Y5N4 (R-3m)

This crystal was derived from Sc5N4 (R-3m; itself a constructed crystal) by replacing Sc by Y.

We optimised the atoms and lattice with plane-wave r2SCAN+D3(BJ), keeping the symmetry. For comparison we relaxed it with the hybrid HSE06+D3(BJ) and rVV10.

Computing times, on virtual CPUs of a shared AMD EPYC server
Method | k-points | One run
r2SCAN+D3(BJ) | 12×12×12 | 2.4 min on 1 CPU
rVV10 | 12×12×12 | 92 s on 1 CPU
r2SCAN+D3(BJ)-ATM | 12×12×12 | 74 s on 1 CPU
HSE06+D3(BJ) | 11×11×11 | 37 s on 16 CPUs
One run is the wall time to compute the 9-atom cell from scratch, at fixed geometry with those k-points, plus any analysis of its bands, orbitals and charges, which differs between methods.

HSE06+D3(BJ): In tests on layered crystals, this functional made a layer's own lattice about 1% too small, and put the layers about 3% too close. HSE06+D3(BJ) tends to make a metal's bands too wide and its moments too large, so a GGA is often nearer to measurement. The density of states is a broadened average over interpolated bands, and can be 20% or more from the value at the Fermi level itself.

The crystal is trigonal (R-3m). Its primitive cell in JSON:
{"lattice_angstrom": [[-3.4714, 0.0, 0.0], [1.7357, -3.0063, 0.0], [1.7357, 1.0021, 14.2806]], "species": ["N", "N", "N", "N", "Y", "Y", "Y", "Y", "Y"], "fractional": [[0.2009, 0.1004, 0.3013], [0.7991, 0.8996, 0.6987], [0.5999, 0.3, 0.8999], [0.4001, 0.7, 0.1001], [0.0, 0.0, 0.0], [0.4099, 0.2049, 0.6148], [0.5901, 0.7951, 0.3852], [0.7945, 0.3973, 0.1918], [0.2055, 0.6027, 0.8082]]}

Property | r2SCAN+D3(BJ) | HSE06+D3(BJ) | rVV10
Formation energy (eV/atom) | −1.810 | −1.790 | −1.627
Volume per atom (Å³) | 16.56 | 16.03 | 17.02
Density of states at E_F (states/eV per atom) | 0.30 | 0.25 | 0.31
Highest phonon at Γ (cm⁻¹) | 529 | n/a | 498

It has no band gap in r2SCAN+D3(BJ), and the states at the Fermi level are mainly Y d. It has none in HSE06+D3(BJ) either.

At 0 K, r2SCAN+D3(BJ) finds no imaginary vibration at the zone centre.